Relaxed surfaces of TiCo (Pm-3m)

Miller indices refer to the conventional cell with roughly a = 3.0 Å. A slab's termination, or an adsorbate's site, needn't be the most stable one. Unless it was free, the lattice is the bulk crystal's, which may come from another functional.

A (110) slab with O added as an adsorbate (Co8OTi8, net moment 1.8 μB), relaxed in RPBE with the first 8 atoms held:
17
Lattice="3.0135 4.2617 0 -3.0135 4.2617 0 0 0 21.0926" pbc="T T F"
Ti 0 0 6.064
Ti 0 4.262 6.064
Co -1.507 2.131 6.354
Co 1.507 2.131 6.354
Ti 0 2.131 8.222
Co -1.507 4.262 8.188
Co 1.507 4.262 8.188
Ti 0 6.393 8.222
Co -1.507 2.136 10.354
Ti -3.004 4.273 10.377
Ti -0.01 4.273 10.377
Co -1.507 6.367 10.36
Co 1.507 4.18 12.126
Co -1.507 4.467 12.308
Ti -0.025 2.204 12.566
Ti 0.025 6.466 12.566
O -1.507 2.92 13.54
